Relaxed point defects in YTaO4 (C2/c)

Each is one defect in a periodic cell, named by the atoms that it adds and removes. Nearby atoms may have rearranged, and its site needn't be the most stable one. Unless it was free, the lattice is the bulk crystal's, which may come from another functional.

One interstitial Mg atom (MgO40Ta10Y10, charge -4), loosely relaxed in r2SCAN:
61
Lattice="7.1906 5.4835 3.8354 7.1906 -5.4835 3.8354 3.0937 5.4835 -7.6791" pbc="T T T"
O 4.02 5.124 -6.607
O 5.516 3.166 -5.145
O 5.862 5.759 -4.928
Y 7.666 3.947 -4.814
Ta 4.089 4.382 -4.803
O 2.706 3.118 -4.593
O 7.403 2.293 -3.24
O 10.892 7.822 -3.238
Y 9.404 1.481 -2.917
O 11.178 5.215 -2.883
Ta 9.493 6.633 -2.908
Ta 5.709 1.017 -2.789
O 7.558 5.107 -2.789
O 4.479 2.495 -2.62
O 8.047 7.78 -2.626
O 11.543 2.296 -2.503
O 9.236 3.142 -1.238
O 9.411 5.836 -1.128
Y 7.795 -1.428 -1.035
O 6.52 0.482 -1.029
Y 4.334 4.067 -0.965
Ta 7.855 4.345 -1.049
O 9.57 0.259 -0.889
O 2.425 0.529 -0.852
Y 11.33 3.934 -0.87
Ta 14.822 4.324 -0.935
O 13.052 5.658 -0.814
O 13.424 3.078 -0.667
O 6.389 3.265 -0.61
O 4.006 2.417 0.612
O 11.383 -0.393 0.831
Y 13.212 1.393 0.796
O 11.078 2.146 0.784
O 7.835 5.115 0.755
O 15.154 5.053 0.772
O 4.441 -0.15 0.867
Ta 2.685 1.107 0.949
Y 6.112 1.464 0.926
O 11.002 5.222 0.889
Y 9.675 7.014 0.915
O 7.684 -0.413 0.991
Ta 9.419 0.845 1.02
O 8.239 2.235 1.368
O 12.935 3.26 2.419
O 9.436 -2.195 2.46
O 5.971 3.189 2.526
Ta 11.778 4.857 2.715
Mg 11.409 2.073 2.798
Ta 8.184 -0.912 2.881
O 12.981 0.545 2.948
Y 8.152 4.06 2.854
O 6.182 0.405 3.028
O 10.08 0.515 2.984
O 6.664 -2.22 3.122
O 10.156 3.426 3.207
O 14.753 2.279 4.362
Ta 13.411 1.081 4.819
O 11.691 -0.347 4.981
Y 9.769 1.403 5.046
O 11.915 2.262 4.959
O 13.619 0.399 6.592

One interstitial Mg atom (MgO40Ta10Y10, charge -3, atomic moments summing to 0.8 μB), loosely relaxed in r2SCAN:
61
Lattice="7.1906 5.4835 3.8354 7.1906 -5.4835 3.8354 3.0937 5.4835 -7.6791" pbc="T T T"
O 4.058 5.148 -6.647
O 5.497 3.123 -5.049
O 5.875 5.76 -4.949
Y 7.711 3.967 -4.837
Ta 4.103 4.395 -4.834
O 2.743 3.108 -4.569
O 7.382 2.266 -3.264
O 10.921 7.869 -3.332
Ta 5.777 1.082 -2.914
Y 9.428 1.489 -2.941
O 11.188 5.174 -2.897
Ta 9.522 6.656 -2.875
O 7.525 5.08 -2.784
O 11.55 2.295 -2.519
O 8.017 7.812 -2.535
O 4.498 2.336 -2.41
O 9.221 3.121 -1.258
O 9.388 5.811 -1.083
Y 7.829 -1.427 -1.033
O 6.297 0.529 -1.036
Ta 7.871 4.367 -1.039
O 9.569 0.238 -0.923
O 2.535 0.527 -0.874
Y 11.302 3.927 -0.901
Y 4.332 4.077 -0.921
Ta 14.83 4.322 -0.926
O 13.069 5.645 -0.85
O 13.417 3.09 -0.676
O 6.401 3.303 -0.56
O 4.038 2.39 0.639
O 11.417 -0.47 0.815
Y 13.254 1.38 0.778
O 11.104 2.102 0.781
O 15.038 5.102 0.803
O 7.828 5.153 0.785
O 7.658 -0.376 0.939
O 4.45 -0.168 0.874
O 11.074 5.243 0.873
Y 9.622 7 0.889
Ta 9.429 0.839 0.996
Ta 2.682 1.121 0.952
Y 6.152 1.493 1.006
O 8.268 2.251 1.355
O 12.861 3.38 2.407
O 9.431 -2.194 2.452
O 5.975 3.176 2.567
Mg 11.419 2.029 2.794
Y 8.153 4.06 2.832
Ta 11.732 4.856 2.751
Ta 8.174 -0.877 2.852
O 6.226 0.349 3.027
O 10.083 0.509 2.974
O 12.964 0.602 2.96
O 6.661 -2.282 3.096
O 10.222 3.46 3.153
O 14.719 2.302 4.346
Ta 13.391 1.095 4.846
O 11.701 -0.374 4.989
Y 9.699 1.409 5.027
O 11.879 2.253 4.956
O 13.579 0.357 6.617

One interstitial Mg atom (MgO40Ta10Y10, charge -1, atomic moments summing to 0.8 μB), loosely relaxed in r2SCAN:
61
Lattice="7.1906 5.4835 3.8354 7.1906 -5.4835 3.8354 3.0937 5.4835 -7.6791" pbc="T T T"
O 4.015 5.169 -6.627
O 5.526 3.178 -5.08
O 5.886 5.797 -4.964
Y 7.725 4.023 -4.86
Ta 4.086 4.392 -4.818
O 2.719 3.14 -4.517
O 7.419 2.329 -3.268
O 10.837 7.845 -3.194
Ta 5.978 1.18 -2.913
Y 9.528 1.491 -2.933
O 11.186 5.223 -2.934
Ta 9.476 6.601 -2.89
O 7.61 5.127 -2.765
O 8.05 7.788 -2.584
O 11.585 2.335 -2.515
O 4.588 2.353 -2.533
O 9.222 3.144 -1.269
O 6.144 0.424 -1.157
O 9.521 5.809 -1.084
Y 7.757 -1.451 -1.028
Ta 7.866 4.371 -1.011
O 9.543 0.262 -0.924
O 2.431 0.418 -0.875
Y 11.3 3.97 -0.9
Y 4.345 4.063 -0.949
Ta 14.838 4.36 -0.947
O 13.034 5.783 -0.815
O 13.412 3.162 -0.667
O 6.429 3.237 -0.637
O 4.045 2.362 0.576
O 11.431 -0.418 0.809
Y 13.221 1.419 0.765
O 11.06 2.153 0.79
O 7.877 5.134 0.789
O 14.982 5.172 0.8
O 7.62 -0.356 0.936
O 4.461 -0.214 0.874
Ta 2.682 1.119 0.933
Y 6.134 1.482 0.948
Y 9.676 6.992 0.911
Ta 9.415 0.86 0.973
O 11.32 5.273 0.98
O 8.238 2.25 1.383
O 9.459 -2.211 2.425
O 12.856 3.278 2.441
O 5.946 3.178 2.552
Ta 8.198 -0.914 2.831
Mg 11.434 1.935 2.786
Ta 11.488 4.663 2.839
Y 8.066 4.034 2.868
O 6.172 0.417 3.019
O 10.06 0.48 2.951
O 13.008 0.533 2.972
O 6.68 -2.241 3.105
O 10.13 3.292 3.321
O 14.762 2.277 4.373
Ta 13.412 1.097 4.835
O 11.639 -0.361 4.981
Y 9.729 1.454 4.993
O 11.921 2.252 4.98
O 13.56 0.347 6.611

One interstitial Mg atom (MgO40Ta10Y10, charge +1, atomic moments summing to 0.8 μB), loosely relaxed in r2SCAN:
61
Lattice="7.1906 5.4835 3.8354 7.1906 -5.4835 3.8354 3.0937 5.4835 -7.6791" pbc="T T T"
O 3.991 5.139 -6.601
O 5.519 3.13 -5.099
O 5.941 5.776 -4.979
Y 7.608 3.998 -4.854
Ta 4.1 4.334 -4.823
O 2.713 3.127 -4.501
O 10.863 7.804 -3.32
O 7.391 2.314 -3.23
O 11.319 5.084 -3.017
Ta 5.973 1.154 -2.898
Y 9.459 1.384 -2.886
Ta 9.458 6.576 -2.885
O 7.6 5.085 -2.755
O 4.568 2.325 -2.54
O 11.526 2.312 -2.541
O 8.054 7.803 -2.451
O 9.251 3.069 -1.247
O 6.107 0.405 -1.096
O 9.575 5.727 -1.075
Y 7.792 -1.467 -0.97
Y 4.318 4.034 -0.965
Ta 7.897 4.319 -1.007
Ta 14.819 4.335 -0.95
O 9.494 0.281 -0.883
Y 11.311 3.997 -0.918
O 2.528 0.405 -0.832
O 12.977 5.777 -0.794
O 13.401 3.13 -0.674
O 6.42 3.237 -0.613
O 4.065 2.325 0.612
O 11.447 -0.396 0.767
Y 13.332 1.391 0.776
O 11.122 2.202 0.771
O 7.866 5.15 0.786
O 14.927 5.14 0.828
O 4.523 -0.254 0.86
Ta 9.605 1.047 0.895
Y 9.654 6.965 0.917
Ta 2.66 1.154 0.969
Y 6.171 1.482 0.991
O 11.302 5.23 1.047
O 7.958 -0.334 1.119
O 8.291 2.315 1.274
O 9.406 -2.245 2.519
O 12.822 3.297 2.506
O 5.921 3.128 2.57
O 10.019 0.525 2.762
Ta 7.929 -1.163 2.914
Mg 11.507 1.887 2.87
Y 8.033 4.016 2.876
Ta 11.508 4.639 2.871
O 6.253 0.244 2.982
O 12.995 0.525 2.98
O 6.575 -2.412 3.154
O 10.194 3.298 3.237
O 14.723 2.315 4.469
Ta 13.409 1.047 4.846
O 11.568 -0.395 4.974
Y 9.682 1.391 4.965
O 11.893 2.202 4.974
O 13.521 0.281 6.624

One interstitial Mg atom (MgO96Ta24Y24, charge +2), relaxed in r2SCAN:
145
Lattice="0.6019 -5.4835 11.5162 -6.9899 10.9671 0.0033 -6.9899 -10.9671 0.0033" pbc="T T T"
O -6.428 -3.184 0.603
O -2.925 2.287 0.639
O -6.427 7.752 0.646
O -9.903 2.318 0.657
O -6.006 -5.832 0.817
O -2.494 -0.371 0.798
O -6.018 5.098 0.836
Ta -7.832 -4.364 0.941
O -9.472 -0.339 0.88
Ta -4.332 1.097 0.949
Y -7.82 -9.513 0.998
Y -11.319 -4.062 0.961
Y -4.336 -4.067 0.965
Ta -11.308 1.147 1.005
Y -7.821 1.432 0.987
Ta -7.842 6.552 0.962
O -9.638 -5.832 1.094
O -6.148 -0.346 1.082
O -9.625 5.119 1.108
O -9.243 -3.162 1.24
O -13.157 -0.327 1.168
O -5.73 -8.646 1.316
O -2.23 -3.203 1.285
O -5.719 2.296 1.298
O -8.065 -7.789 2.545
O -11.562 -2.311 2.527
O -4.575 -2.315 2.522
O -8.054 3.154 2.567
O -7.653 -5.132 2.714
O -4.147 0.336 2.725
O -7.66 5.805 2.74
O -11.15 0.332 2.769
Y -5.968 -6.932 2.886
Ta -9.468 -6.602 2.856
Y -2.479 -1.466 2.862
Y -9.465 -1.442 2.905
Ta -12.957 -1.136 2.931
Ta -5.974 -1.126 2.861
Y -5.964 4.022 2.88
Ta -9.457 4.342 2.893
O -7.79 -10.638 3.043
O -4.29 -5.16 3.034
O -11.277 -5.138 3.005
O -7.764 0.346 3.04
O -3.87 -7.806 3.235
O -7.372 -2.314 3.2
O -0.386 -2.319 3.223
O -3.869 3.181 3.25
O -6.218 -8.68 4.477
O -9.705 -3.159 4.456
O -2.721 -3.19 4.463
O -6.183 2.316 4.532
O -9.267 -5.796 4.618
O -5.794 -0.357 4.637
O -5.809 -11.32 4.696
O -2.294 -5.842 4.67
Ta -7.598 -9.884 4.813
Ta -4.108 -4.39 4.804
Ta -11.118 -4.331 4.775
Y -7.61 -4.026 4.767
Ta -7.593 1.108 4.82
Y -11.095 1.423 4.815
Y -4.113 1.412 4.79
Y -7.614 6.914 4.783
O -2.437 -0.386 4.921
O -5.954 5.147 4.892
O -5.957 -5.856 4.963
O -9.416 -0.346 4.958
O -9.016 -8.691 5.126
O -12.52 -3.153 5.11
O -5.517 -3.206 5.126
O -8.996 2.292 5.161
O -4.347 -7.826 6.397
O -0.859 -2.371 6.388
O -7.863 -2.336 6.388
Y -9.123 -6.906 6.518
O -10.966 -5.107 6.535
O -4.309 3.252 6.546
O -7.486 -10.673 6.598
O -3.954 -5.186 6.583
O -7.415 0.319 6.589
Y -5.763 -12.434 6.742
Y -2.263 -6.962 6.724
Ta -5.729 -6.629 6.722
Y -5.766 -1.485 6.671
Ta -2.27 -1.194 6.669
Ta -9.258 -1.135 6.73
Ta -5.82 4.398 6.661
O -4.113 0.233 6.798
O -7.619 -5.15 6.866
O -11.074 0.32 6.878
O -7.495 5.787 6.896
O -3.667 -2.378 7.036
O -7.15 -7.811 7.06
O -10.661 -2.318 7.073
O -7.14 3.155 7.072
O -9.596 -8.804 8.282
O -12.997 -3.254 8.312
O -6.002 -3.177 8.302
O -9.497 2.285 8.314
O -5.617 -5.826 8.501
O -9.069 -0.368 8.504
O -2.168 -0.429 8.487
O -5.421 4.947 8.536
Ta -3.918 -9.862 8.644
Y -7.43 -9.556 8.636
Mg -10.914 -7.396 8.643
Ta -7.379 -4.36 8.605
Y -3.919 -4.071 8.635
Y -10.91 -4.048 8.648
Ta -3.921 0.808 8.637
Y -7.399 1.408 8.648
Ta -0.457 -4.369 8.677
O -5.755 -11.334 8.786
O -9.421 -6.023 8.754
O -2.219 -5.831 8.774
O -5.678 -0.428 8.789
O -5.331 -8.681 8.969
O -8.824 -3.251 8.978
O -1.834 -3.184 8.975
O -5.236 2.162 9.009
O -7.69 -7.811 10.213
O -4.173 -2.38 10.24
O -11.159 -2.318 10.219
O -7.681 3.154 10.224
O -3.749 -10.646 10.414
O -7.336 -5.18 10.384
O -0.222 -5.153 10.42
O -3.734 0.227 10.475
Ta -5.57 -12.102 10.563
Y -5.575 -6.958 10.55
Ta -9.012 -6.57 10.627
Ta -2.112 -6.633 10.554
Y -9.069 -1.468 10.561
Y -2.071 -1.487 10.59
Ta -5.571 -1.196 10.602
O -7.403 -10.645 10.69
O -3.882 -5.184 10.688
O -7.358 0.289 10.69
O -10.521 -7.72 10.751
O -10.862 -5.114 10.762
Y -5.709 4.056 10.774
O -6.966 -13.303 10.896
O -3.493 -7.829 10.884
O -6.98 -2.374 10.892

One interstitial Co atom (CoO40Ta10Y10, charge +3), loosely relaxed in r2SCAN:
61
Lattice="7.1906 5.4835 3.8354 7.1906 -5.4835 3.8354 3.0937 5.4835 -7.6791" pbc="T T T"
O 3.969 5.2 -6.527
O 5.558 3.162 -5.08
O 5.918 5.849 -4.907
Y 7.617 4.123 -4.782
Ta 4.14 4.334 -4.791
O 2.732 3.165 -4.448
O 10.874 7.854 -3.169
O 7.475 2.438 -3.093
O 11.26 5.195 -3.039
Ta 6.077 1.242 -2.902
Y 9.511 1.461 -2.859
Ta 9.448 6.658 -2.894
O 7.635 5.187 -2.741
O 11.549 2.374 -2.566
O 8.038 7.849 -2.584
O 4.574 2.258 -2.513
O 6.023 0.326 -1.177
Y 11.425 4.131 -1.106
O 9.564 5.884 -1.135
Y 7.83 -1.475 -0.992
O 9.309 3.27 -0.952
Ta 14.81 4.373 -0.952
Ta 7.772 4.453 -0.967
O 9.478 0.268 -0.851
Y 4.318 4.012 -0.899
O 12.958 5.888 -0.773
O 2.58 0.402 -0.746
O 6.131 5.818 -0.705
O 6.457 3.185 -0.611
O 13.4 3.199 -0.615
O 10.989 2.217 0.67
O 4.107 2.372 0.697
O 11.45 -0.368 0.844
O 14.992 5.215 0.791
O 4.513 -0.29 0.856
O 8.295 4.886 0.922
Ta 9.668 0.834 0.976
Ta 2.696 1.182 1.006
Y 6.173 1.465 0.969
Y 13.165 1.466 0.978
Co 9.67 3.511 0.977
O 11.055 4.888 1.036
Y 9.67 6.932 0.977
O 7.885 -0.368 1.103
O 8.349 2.221 1.281
O 9.416 -2.318 2.563
O 5.937 3.204 2.553
O 12.883 3.179 2.562
O 9.853 0.265 2.8
Ta 8.005 -1.149 2.9
O 10.025 3.273 2.898
Ta 11.568 4.445 2.924
O 6.221 0.365 3.018
Y 7.908 4.134 3.058
O 6.583 -2.324 3.181
O 14.765 2.263 4.467
Ta 13.255 1.256 4.849
Y 9.817 1.46 4.804
O 11.532 -0.258 4.987
O 11.851 2.454 5.023
O 13.562 0.409 6.549

One interstitial Co atom (CoO40Ta10Y10, charge +1, atomic moments summing to 2 μB), loosely relaxed in r2SCAN:
61
Lattice="7.1906 5.4835 3.8354 7.1906 -5.4835 3.8354 3.0937 5.4835 -7.6791" pbc="T T T"
O 3.949 5.13 -6.592
O 5.511 3.144 -5.108
O 5.935 5.786 -4.977
Y 7.592 4.015 -4.828
Ta 4.101 4.347 -4.816
O 2.708 3.148 -4.48
O 7.375 2.306 -3.212
O 10.846 7.779 -3.212
O 11.281 5.112 -3.029
Ta 5.965 1.131 -2.872
Y 9.459 1.404 -2.886
Ta 9.459 6.582 -2.886
O 7.636 5.112 -2.742
O 11.543 2.306 -2.558
O 8.072 7.779 -2.559
O 4.56 2.309 -2.539
O 9.246 3.125 -1.268
O 6.128 0.374 -1.095
O 9.629 5.79 -1.115
Y 7.829 -1.44 -0.961
Y 4.317 4.033 -0.964
Ta 7.859 4.318 -0.99
Ta 14.818 4.347 -0.957
Y 11.327 4.015 -0.944
O 9.499 0.322 -0.84
O 2.506 0.374 -0.833
O 12.983 5.786 -0.794
O 13.409 3.144 -0.665
O 6.416 3.203 -0.624
O 4.073 2.308 0.611
O 11.093 2.29 0.715
O 11.456 -0.367 0.782
O 4.506 -0.316 0.828
Y 13.244 1.399 0.822
O 7.923 5.147 0.774
O 14.97 5.131 0.82
Ta 2.668 1.131 0.944
Ta 9.645 1.075 0.947
Y 9.658 6.935 0.939
Y 6.167 1.452 0.968
O 7.901 -0.336 1.132
O 11.319 5.167 1.079
O 8.282 2.299 1.294
O 9.409 -2.281 2.529
O 5.927 3.149 2.549
O 12.955 3.257 2.487
O 9.956 0.432 2.777
Ta 7.967 -1.165 2.896
Co 11.507 1.945 2.87
Y 7.996 4.044 2.868
Ta 11.508 4.463 2.871
O 6.195 0.307 3.023
O 13.056 0.434 2.965
O 6.581 -2.358 3.175
O 10.06 3.257 3.254
O 14.732 2.299 4.449
Ta 13.369 1.075 4.795
Y 9.771 1.399 4.92
O 11.557 -0.366 4.96
O 11.922 2.29 5.029
O 13.516 0.323 6.582

One interstitial Co atom (CoO40Ta10Y10, charge -1), loosely relaxed in r2SCAN:
61
Lattice="7.1906 5.4835 3.8354 7.1906 -5.4835 3.8354 3.0937 5.4835 -7.6791" pbc="T T T"
O 4.014 5.157 -6.606
O 5.494 3.171 -5.075
O 5.929 5.815 -4.935
Y 7.611 4.04 -4.811
Ta 4.094 4.391 -4.79
O 2.716 3.16 -4.482
O 7.382 2.334 -3.213
O 10.863 7.78 -3.231
O 11.23 5.123 -2.987
Ta 5.955 1.17 -2.911
Y 9.473 1.439 -2.872
Ta 9.478 6.587 -2.879
O 7.661 5.137 -2.749
O 11.568 2.318 -2.56
O 8.092 7.8 -2.553
O 4.571 2.358 -2.521
O 9.204 3.183 -1.296
O 6.115 0.407 -1.116
O 9.604 5.825 -1.094
Y 7.817 -1.433 -0.985
Y 11.31 4.034 -0.954
Y 4.294 4.058 -0.958
Ta 7.811 4.377 -0.957
Ta 14.821 4.398 -0.964
O 9.511 0.293 -0.894
O 2.551 0.383 -0.848
O 6.033 5.84 -0.827
O 13.043 5.848 -0.849
O 6.399 3.206 -0.615
O 13.433 3.2 -0.644
O 11.135 2.114 0.315
O 4.042 2.339 0.619
O 11.459 -0.402 0.835
O 7.995 5.146 0.826
O 14.973 5.168 0.811
O 4.516 -0.267 0.887
Y 13.211 1.417 0.914
Y 9.664 6.962 0.93
Ta 2.668 1.111 0.973
Ta 9.561 1.077 0.984
Y 6.118 1.474 0.974
O 11.372 5.294 1.003
O 7.831 -0.352 1.091
O 8.184 2.306 1.268
Co 11.078 2.503 2.122
O 9.387 -2.327 2.517
O 5.928 3.195 2.545
O 12.92 3.283 2.465
O 9.744 0.252 2.796
Ta 11.521 4.59 2.841
Ta 8.013 -1.112 2.885
Y 8.067 4.023 2.873
O 6.212 0.346 3.019
O 6.615 -2.302 3.243
O 10.11 3.32 3.555
O 14.746 2.314 4.427
Ta 13.371 1.107 4.803
Y 9.875 1.462 4.807
O 11.585 -0.323 4.926
O 11.995 2.296 5.206
O 13.564 0.34 6.585

One interstitial Co atom (CoO40Ta10Y10, charge -3), loosely relaxed in r2SCAN:
61
Lattice="7.1906 5.4835 3.8354 7.1906 -5.4835 3.8354 3.0937 5.4835 -7.6791" pbc="T T T"
O 3.952 5.153 -6.599
O 5.422 3.178 -5.074
O 5.896 5.808 -4.922
Ta 4.058 4.403 -4.789
Y 7.575 4.028 -4.747
O 2.688 3.179 -4.431
O 10.828 7.778 -3.245
O 7.317 2.343 -3.132
O 11.17 5.089 -2.997
Ta 5.926 1.138 -2.894
Y 9.452 1.421 -2.929
Ta 9.476 6.524 -2.88
O 7.801 5.11 -2.751
O 11.582 2.308 -2.552
O 4.524 2.311 -2.515
O 8.119 7.772 -2.528
O 9.279 3.137 -1.376
O 6.108 0.421 -1.097
O 9.673 5.84 -1.085
Y 7.839 -1.419 -0.984
Y 4.332 4.013 -0.968
Y 11.35 4.039 -0.96
Ta 14.887 4.464 -1.011
Ta 7.869 4.292 -0.903
O 6.202 5.49 -0.921
O 2.528 0.405 -0.803
O 9.578 0.353 -0.778
O 13.015 5.832 -0.84
O 13.488 3.211 -0.68
O 6.502 3.06 -0.527
O 4.089 2.298 0.592
O 11.108 2.36 0.557
O 11.483 -0.399 0.848
O 8.284 4.939 0.832
O 14.96 5.181 0.831
O 4.521 -0.311 0.894
Y 13.251 1.403 0.949
Y 9.548 6.907 0.938
Ta 2.69 1.13 0.983
Y 6.219 1.414 0.984
O 11.307 5.235 1.04
O 7.765 -0.434 1.061
Ta 9.803 1.073 1.124
O 8.342 2.199 1.444
O 13.003 3.44 2.254
O 9.331 -2.401 2.484
O 5.902 3.146 2.507
Co 11.609 2.26 2.67
Ta 7.971 -1.16 2.847
O 9.621 0.087 2.833
Y 7.957 4.059 2.866
Ta 11.505 4.564 2.873
O 6.221 0.315 2.988
O 6.575 -2.337 3.285
O 10.054 3.336 3.322
O 14.588 2.238 4.261
Ta 12.944 1.268 4.41
Y 9.83 1.452 4.754
O 11.498 -0.357 4.857
O 11.775 2.237 5.562
O 13.467 0.261 6.532

One interstitial Co atom (CoO40Ta10Y10, charge -2, atomic moments summing to 0.8 μB), loosely relaxed in r2SCAN:
61
Lattice="7.1906 5.4835 3.8354 7.1906 -5.4835 3.8354 3.0937 5.4835 -7.6791" pbc="T T T"
O 4.037 5.153 -6.62
O 5.483 3.172 -5.077
O 5.912 5.821 -4.919
Y 7.605 4.044 -4.811
Ta 4.093 4.409 -4.791
O 2.722 3.159 -4.478
O 7.389 2.341 -3.227
O 10.866 7.768 -3.235
O 11.171 5.112 -2.977
Ta 5.96 1.178 -2.925
Y 9.481 1.441 -2.865
Ta 9.471 6.581 -2.883
O 7.652 5.135 -2.753
O 11.579 2.316 -2.569
O 4.583 2.375 -2.506
O 8.081 7.795 -2.545
O 9.192 3.185 -1.306
O 6.132 0.424 -1.128
O 9.578 5.832 -1.09
Y 7.825 -1.43 -0.978
Y 4.281 4.053 -0.956
Ta 7.802 4.383 -0.958
Ta 14.828 4.404 -0.961
O 9.526 0.277 -0.896
O 2.562 0.39 -0.864
Y 11.299 4.035 -0.95
O 13.083 5.858 -0.874
O 6.064 5.821 -0.821
O 6.398 3.205 -0.605
O 13.441 3.211 -0.635
O 11.153 2.138 0.244
O 4.035 2.347 0.618
O 11.472 -0.405 0.844
O 8.002 5.137 0.832
O 14.977 5.172 0.815
O 4.49 -0.25 0.901
Y 9.672 6.969 0.922
Ta 2.674 1.097 0.973
Ta 9.62 1.07 1.027
Y 13.161 1.43 0.951
Y 6.126 1.468 0.976
O 11.398 5.357 0.955
O 7.788 -0.381 1.086
O 8.143 2.25 1.333
Co 10.988 2.572 2.057
O 9.372 -2.352 2.498
O 12.907 3.293 2.505
O 5.929 3.197 2.553
O 9.689 0.172 2.845
Y 8.124 3.982 2.841
Ta 11.533 4.639 2.812
Ta 8.006 -1.12 2.872
O 6.191 0.342 3.018
O 6.606 -2.313 3.26
O 10.167 3.328 3.595
O 14.748 2.303 4.42
Ta 13.375 1.099 4.812
Y 9.9 1.466 4.771
O 11.61 -0.326 4.916
O 12.007 2.287 5.231
O 13.574 0.338 6.59

One interstitial Co atom (CoO40Ta10Y10, atomic moments summing to 1.1 μB), loosely relaxed in r2SCAN:
61
Lattice="7.1906 5.4835 3.8354 7.1906 -5.4835 3.8354 3.0937 5.4835 -7.6791" pbc="T T T"
O 3.947 5.137 -6.611
O 5.492 3.167 -5.093
O 5.924 5.802 -4.987
Y 7.595 4.046 -4.782
Ta 4.079 4.359 -4.826
O 2.697 3.153 -4.461
O 7.353 2.309 -3.18
O 10.85 7.812 -3.201
O 11.288 5.161 -3.03
Ta 5.962 1.112 -2.856
Y 9.459 1.421 -2.887
Ta 9.46 6.614 -2.886
O 7.631 5.161 -2.742
O 11.565 2.309 -2.591
O 8.068 7.811 -2.571
O 4.543 2.273 -2.518
O 9.214 3.185 -1.339
O 6.13 0.326 -1.084
O 9.626 5.827 -1.114
Y 4.317 4.015 -0.965
Y 11.324 4.045 -0.989
Ta 7.828 4.353 -0.989
Y 7.821 -1.444 -0.946
Ta 14.84 4.36 -0.947
O 2.504 0.325 -0.845
O 9.517 0.322 -0.836
O 12.995 5.803 -0.785
O 13.427 3.167 -0.679
O 6.42 3.184 -0.619
O 11.076 2.332 0.431
O 4.089 2.274 0.59
O 4.494 -0.358 0.82
O 11.473 -0.38 0.777
Y 13.197 1.433 0.82
O 14.971 5.137 0.838
O 7.931 5.153 0.779
Ta 2.671 1.112 0.927
Y 9.622 6.922 0.944
Ta 9.732 1.109 0.962
Y 6.201 1.439 0.963
O 7.893 -0.331 1.127
O 11.33 5.125 1.087
O 8.317 2.299 1.301
O 9.405 -2.3 2.525
O 5.938 3.153 2.531
O 12.939 3.171 2.499
O 9.944 0.379 2.789
Ta 7.999 -1.129 2.895
Co 11.508 1.802 2.869
Y 8.004 4.039 2.852
Ta 11.508 4.393 2.871
O 6.199 0.344 3.022
O 13.07 0.38 2.951
O 6.613 -2.298 3.246
O 10.077 3.17 3.241
O 14.696 2.299 4.441
Ta 13.28 1.11 4.779
Y 9.821 1.434 4.921
O 11.541 -0.38 4.963
O 11.938 2.332 5.318
O 13.497 0.322 6.577

One interstitial Co atom (CoO40Ta10Y10, charge +2, atomic moments summing to 2.9 μB), loosely relaxed in r2SCAN:
61
Lattice="7.1906 5.4835 3.8354 7.1906 -5.4835 3.8354 3.0937 5.4835 -7.6791" pbc="T T T"
O 3.96 5.2 -6.53
O 5.547 3.176 -5.106
O 5.912 5.844 -4.908
Y 7.619 4.1 -4.783
Ta 4.131 4.342 -4.794
O 2.725 3.17 -4.447
O 7.414 2.389 -3.151
O 10.862 7.848 -3.157
O 11.278 5.199 -3.037
Ta 6.038 1.185 -2.892
Ta 9.443 6.652 -2.889
Y 9.486 1.48 -2.845
O 7.625 5.199 -2.764
O 11.565 2.364 -2.574
O 8.035 7.84 -2.57
O 4.576 2.272 -2.515
O 9.26 3.248 -1.201
O 6.08 0.338 -1.13
Y 11.412 4.111 -1.113
O 9.585 5.875 -1.129
Y 7.813 -1.465 -0.982
Ta 7.789 4.432 -1
Y 4.331 4.018 -0.905
Ta 14.81 4.37 -0.949
O 9.471 0.274 -0.847
O 2.56 0.391 -0.758
O 6.066 5.822 -0.756
O 12.969 5.866 -0.794
O 6.458 3.188 -0.606
O 13.4 3.191 -0.619
O 10.988 2.225 0.633
O 4.109 2.357 0.683
O 11.445 -0.371 0.839
O 14.981 5.19 0.804
O 4.52 -0.285 0.876
O 8.17 4.992 0.876
Ta 9.667 0.867 0.974
Ta 2.701 1.169 1.001
Y 6.192 1.462 0.97
Y 13.144 1.462 0.978
Co 9.668 3.651 0.974
Y 9.667 6.963 0.974
O 7.89 -0.371 1.109
O 11.168 4.993 1.072
O 8.347 2.225 1.316
O 9.421 -2.314 2.559
O 5.937 3.191 2.565
O 12.878 3.188 2.553
O 9.863 0.274 2.794
Ta 8.014 -1.142 2.907
Ta 11.548 4.432 2.948
O 6.233 0.36 3.021
O 10.076 3.248 3.147
Y 7.923 4.111 3.061
O 6.598 -2.308 3.217
O 14.758 2.273 4.464
Ta 13.295 1.187 4.84
Y 9.848 1.48 4.792
O 11.544 -0.293 4.978
O 11.919 2.39 5.099
O 13.556 0.383 6.576

One interstitial Co atom (CoO40Ta10Y10, charge +4, atomic moments summing to 1 μB), loosely relaxed in r2SCAN:
61
Lattice="7.1906 5.4835 3.8354 7.1906 -5.4835 3.8354 3.0937 5.4835 -7.6791" pbc="T T T"
O 3.983 5.196 -6.525
O 5.568 3.145 -5.052
O 5.909 5.844 -4.908
Y 7.619 4.124 -4.789
Ta 4.152 4.329 -4.796
O 2.74 3.166 -4.444
O 10.883 7.859 -3.154
O 7.495 2.465 -3.058
O 11.249 5.196 -3.037
Ta 6.086 1.268 -2.91
Y 9.515 1.445 -2.875
Ta 9.448 6.666 -2.895
O 7.617 5.193 -2.76
O 11.538 2.377 -2.572
O 8.033 7.856 -2.599
O 4.578 2.266 -2.508
O 5.999 0.324 -1.196
Y 11.432 4.136 -1.122
O 9.533 5.888 -1.139
Y 7.84 -1.487 -1.007
Ta 14.804 4.367 -0.953
Ta 7.742 4.463 -1
O 9.473 0.25 -0.87
O 9.312 3.293 -0.891
Y 4.305 4.004 -0.88
O 12.951 5.89 -0.763
O 2.608 0.403 -0.739
O 6.164 5.807 -0.686
O 6.46 3.179 -0.607
O 13.39 3.195 -0.616
O 10.947 2.218 0.657
O 4.108 2.38 0.712
O 11.442 -0.352 0.847
O 14.991 5.228 0.778
O 4.531 -0.28 0.868
O 8.355 4.846 0.925
Ta 9.661 0.756 0.969
Ta 2.693 1.191 1.01
Y 6.171 1.473 0.979
Y 13.162 1.475 0.968
Co 9.665 3.508 0.989
O 11.037 4.861 1.025
Y 9.675 6.943 0.978
O 7.892 -0.364 1.102
O 8.383 2.208 1.279
O 9.41 -2.317 2.562
O 5.938 3.197 2.558
O 12.868 3.172 2.565
O 9.857 0.26 2.814
O 10.008 3.313 2.829
Ta 7.994 -1.158 2.911
Ta 11.603 4.483 2.935
O 6.235 0.359 3.021
Y 7.882 4.133 3.089
O 6.575 -2.341 3.158
O 14.767 2.262 4.46
Y 9.815 1.442 4.827
Ta 13.248 1.278 4.854
O 11.535 -0.25 4.996
O 11.832 2.469 5.003
O 13.583 0.404 6.533
